Relaxed point defects in TiSi2O6 (C2)

Each is one defect in a periodic cell, named by the atoms that it adds and removes. Nearby atoms may have rearranged, and its site needn't be the most stable one. Unless it was free, the lattice is the bulk crystal's, which may come from another functional.

O in place of one Ti atom (O49Si16Ti7, charge -2), loosely relaxed in r2SCAN:
72
Lattice="9.2742 0 -5.5233 9.3511 0 5.7392 -0.0385 -9.8173 -5.6312" pbc="T T T"
O 9.733 -8.441 -9.505
O 6.984 -9.557 -8.679
O 6.863 -7.045 -8.028
O 11.283 -9.436 -7.842
O 14.188 -9.174 -7.516
Si 6.885 -8.554 -7.439
Si 11.51 -5.995 -7.336
O 5.507 -8.799 -6.607
O 10.147 -6.46 -6.599
O 8.212 -3.53 -6.467
O 8.166 -8.706 -6.448
O 12.761 -6.109 -6.307
O 15.959 -9.027 -5.869
Ti 4.573 -5.208 -5.592
Ti 9.399 -2.494 -5.566
Ti 9.321 -7.65 -5.501
Ti 14.049 -5.184 -5.419
O 3.128 -8.91 -4.698
O 10.645 -3.495 -4.702
O 10.64 -8.534 -4.644
O 5.7 -6.284 -4.629
O 15.416 -6.131 -4.641
O 13.284 -8.814 -4.529
O 8.285 -6.701 -4.39
O 3.72 -4.135 -4.399
O 8.418 -1.562 -4.383
O 13.227 -4.012 -4.313
Si 11.969 -8.38 -3.7
Si 6.974 -1.209 -3.705
Si 2.081 -8.42 -3.569
Si 6.964 -6.204 -3.605
Si 11.85 -3.51 -3.599
Si 16.585 -6.073 -3.523
O 12.199 -6.854 -3.217
O 7.196 -4.666 -3.159
O 2.516 -6.936 -3.101
O 12.031 -1.992 -3.053
O 7.376 -9.478 -2.966
O 16.661 -4.551 -2.974
O 11.752 -9.358 -2.417
O 11.506 -4.461 -2.363
O 6.764 -2.203 -2.431
O 6.634 -7.077 -2.287
O 2.091 -4.467 -2.329
O 15.964 -2.134 -2.302
Si 2.405 -1.044 -1.96
Si 6.447 -8.641 -1.887
Si 11.475 -6.064 -1.926
Si 6.93 -3.704 -1.89
Si 16.275 -3.608 -1.715
Si 11.654 -1.131 -1.717
O 10.084 -6.622 -1.576
O 1.014 -1.392 -1.195
O 5.566 -4.149 -1.137
O 10.261 -1.709 -1.082
O 14.983 -4.198 -0.956
O 3.638 -1.218 -0.91
O 12.689 -6.107 -0.759
O 8.155 -3.758 -0.833
O 12.813 -1.198 -0.622
Ti 14.229 -0.081 -0.052
Ti 9.306 -2.697 0.076
Ti 4.515 -0.012 0.108
O 9.416 -7.381 0.785
O 15.106 -1.375 1.006
O 10.468 -3.634 1.087
O 5.716 -0.943 1.084
O 8.291 -1.631 1.151
O 8.906 -6.234 1.543
Si 7.035 -1.095 2.021
Si 11.748 -3.586 2.075
O 11.971 -2.06 2.546

O in place of one Ti atom (O49Si16Ti7, charge -1, atomic moments summing to 0.8 μB), loosely relaxed in r2SCAN:
72
Lattice="9.2742 0 -5.5233 9.3511 0 5.7392 -0.0385 -9.8173 -5.6312" pbc="T T T"
O 9.773 -8.411 -9.619
O 7.045 -9.534 -8.702
O 6.861 -7.031 -8.045
O 11.246 -9.45 -7.93
O 14.159 -9.116 -7.504
Si 6.882 -8.544 -7.461
Si 11.516 -6.003 -7.353
O 5.49 -8.814 -6.666
O 10.156 -6.489 -6.624
O 8.213 -3.564 -6.476
O 8.129 -8.672 -6.424
O 12.761 -6.105 -6.316
O 15.947 -9 -5.871
Ti 4.644 -5.186 -5.564
Ti 9.389 -2.528 -5.561
Ti 9.321 -7.652 -5.508
Ti 14.043 -5.168 -5.434
O 3.171 -8.902 -4.744
O 10.624 -8.598 -4.682
O 15.406 -6.125 -4.659
O 10.622 -3.528 -4.666
O 5.79 -6.257 -4.649
O 13.29 -8.761 -4.478
O 3.755 -4.138 -4.394
O 8.397 -1.582 -4.405
O 8.383 -6.681 -4.306
O 13.195 -4.088 -4.247
Si 11.92 -8.441 -3.704
Si 6.97 -1.192 -3.714
Si 2.132 -8.411 -3.621
Si 7.024 -6.179 -3.585
Si 11.82 -3.543 -3.566
Si 16.568 -6.066 -3.543
O 11.994 -6.902 -3.176
O 2.54 -6.934 -3.128
O 7.227 -4.64 -3.131
O 7.351 -9.457 -2.966
O 16.678 -4.547 -3.003
O 12.038 -2.045 -2.998
O 11.699 -9.388 -2.406
O 2.085 -4.48 -2.354
O 6.747 -2.17 -2.43
O 6.665 -7.052 -2.276
O 11.414 -4.501 -2.325
O 15.971 -2.128 -2.302
Si 2.392 -1.084 -1.96
Si 6.427 -8.616 -1.89
Si 6.923 -3.664 -1.877
Si 11.569 -6.052 -1.85
Si 16.289 -3.606 -1.736
Si 11.632 -1.114 -1.718
O 10.146 -6.641 -1.321
O 1.013 -1.43 -1.179
O 5.552 -4.111 -1.133
O 10.239 -1.68 -1.08
O 14.985 -4.197 -0.982
O 3.643 -1.25 -0.931
O 8.145 -3.727 -0.815
O 12.736 -6.137 -0.72
O 12.776 -1.113 -0.604
Ti 14.217 -0.033 -0.035
Ti 9.311 -2.679 0.09
Ti 4.543 -0.044 0.069
O 9.308 -7.429 0.729
O 10.507 -3.673 1.024
O 15.084 -1.334 1.013
O 5.745 -0.954 1.061
O 8.332 -1.615 1.192
O 8.899 -6.255 1.483
Si 7.049 -1.087 2.025
Si 11.754 -3.599 2.054
O 11.946 -2.07 2.521
